Relaxed structures from a DFT study of a free-standing (101) film of 5 cation layers cut from tetragonal (P42/nmc) Hf0.5Zr0.5O2; indexed on a 3.6 × 3.6 × 5.2 Å cell, Hf and Zr in alternate planes, with 3 HCl taken up on each face per 45 Å² cell

They can include metastable forms, forms that only their symmetry keeps from distorting, and reference structures, such as a clean host or a free molecule. Many lattices were held, and may come from another functional. Learned potentials proposed many of the starting structures, and made any amorphous part.

A film (6 Cl, 6 H, 10 Hf, 40 O and 10 Zr atoms), relaxed in r2SCAN+rVV10:
72
Lattice="7.1594 0 0 3.5797 6.2971 0 0 0 31.5" pbc="T T F"
H 2.169 1.019 7.01
Cl 5.821 1.703 7.07
Cl 3.342 4.135 7.076
H 2.178 2.566 7.307
O 1.783 1.692 7.587
Cl 7.256 5.805 7.989
H 3.663 6.25 7.967
O 3.724 6.281 8.941
Zr 5.412 1.367 9.429
O 5.393 3.554 9.354
O 8.84 3.461 9.465
Hf 3.521 4.245 9.649
Zr 1.696 1.354 9.802
O 3.603 2.004 10.04
Hf 7.117 4.35 9.995
O 7.046 2.075 10.48
O 8.779 5.844 10.565
O 5.683 5.834 10.689
O 3.595 4.278 11.691
O 7.214 4.265 12.009
O 1.803 1.7 12.105
O 5.299 1.601 12.282
Zr 8.918 5.68 12.627
Zr 5.41 5.629 12.729
Hf 7.096 2.357 12.781
Hf 3.554 2.514 12.849
O 7.179 0.165 13.265
O 3.566 0.191 13.366
O 5.289 3.776 13.638
O 9.107 3.843 13.676
O 7.115 2.303 14.81
O 3.58 2.311 14.87
O 5.397 5.918 15.114
O 8.962 5.967 15.219
Zr 5.396 3.638 15.693
Zr 9.023 3.672 15.713
Hf 7.212 0.446 15.752
Hf 3.58 0.458 15.792
O 3.648 4.527 16.296
O 7.186 4.43 16.357
O 1.764 1.774 16.574
O 5.268 1.812 16.687
O 3.327 0.222 17.816
O 7.184 0.346 17.784
O 9.094 3.896 18.082
O 5.365 3.999 18.286
Zr 1.841 1.603 18.641
Zr 5.47 1.746 18.705
Hf 7.307 4.672 18.737
Hf 3.61 4.858 18.796
O 7.254 2.565 19.081
O 3.609 2.37 19.449
O 8.866 6.094 19.399
O 5.052 6.23 19.861
O 3.173 4.557 20.785
O 7.291 4.583 20.823
O 5.624 1.853 21.019
Zr 8.919 5.998 21.449
O 1.688 2.219 21.528
Hf 3.704 2.726 21.608
O 3.623 0.641 21.892
Zr 5.451 5.973 21.875
Hf 7.058 2.87 22.115
O 5.241 4.021 22.282
O 7.078 0.419 22.498
H 7.101 0.387 23.476
Cl 8.561 4.636 23.524
O 3.59 2.559 23.774
H 3.115 1.77 24.145
H 4.443 2.668 24.248
Cl 2.065 0.038 24.404
Cl 6.532 2.401 24.49

A film (6 Cl, 6 H, 10 Hf, 40 O and 10 Zr atoms), relaxed in r2SCAN+rVV10:
72
Lattice="7.1594 0 0 3.5797 6.2971 0 0 0 32" pbc="T T F"
Cl 1.487 1.542 7.003
H 2.736 3.222 7.206
H 4.277 3.284 7.294
Cl 5.418 1.518 7.359
O 3.47 3.777 7.557
H 3.421 5.942 8.009
Cl 6.788 5.53 8.11
O 3.486 5.996 8.978
O 8.642 3.292 9.346
Zr 1.588 1.126 9.451
O 5.232 3.36 9.735
Zr 5.306 1.196 9.809
Hf 3.293 4.009 9.817
O 3.378 1.796 9.98
Hf 6.999 4.17 10.149
O 7.114 1.819 10.595
O 8.655 5.587 10.641
O 5.588 5.79 10.846
O 3.25 3.967 11.808
O 5.095 1.499 12.181
O 7.184 4.068 12.173
O 1.751 1.558 12.679
Zr 8.852 5.431 12.722
Hf 6.94 2.124 12.892
Zr 5.395 5.662 12.872
O 10.611 6.295 13.117
Hf 3.493 2.421 13.167
O 3.621 0.009 13.676
O 5.161 3.732 13.721
O 9.214 3.875 14.056
O 6.882 2.088 14.881
O 3.705 2.21 15.22
O 5.182 5.94 15.267
O 8.992 5.996 15.746
Zr 5.357 3.577 15.78
Hf 3.442 0.284 15.954
Zr 9.065 3.798 16.065
O 7.109 4.439 16.246
Hf 7.155 0.543 16.258
O 1.669 1.856 16.814
O 3.724 4.453 16.789
O 5.727 2.023 17.135
O 3.399 0.239 17.964
O 0.21 0.337 18.312
O 8.861 4.081 18.377
Zr 1.859 1.697 18.876
O 5.49 4.134 18.881
Zr 5.564 1.954 19.124
Hf 3.527 4.721 19.142
O 3.611 2.578 19.314
Hf 7.237 4.991 19.321
O 7.392 2.597 19.879
O 8.941 6.28 19.864
O 2.195 0.144 20.211
O 3.452 4.605 21.174
O 5.373 2.26 21.439
O 7.447 4.785 21.393
Zr 9.098 6.226 21.904
O 1.987 2.346 22.014
Zr 2.058 0.047 22.207
Hf 7.202 2.883 22.175
O 7.296 0.763 22.26
Hf 3.774 2.971 22.576
O 3.852 0.796 22.689
O 5.475 4.329 23.057
H 5.569 4.364 24.025
Cl 9.464 4.889 23.954
O 1.887 0.286 24.49
Cl 7.204 2.637 24.619
H 1.082 0.776 24.757
H 2.622 0.851 24.824
Cl 3.932 2.496 24.997
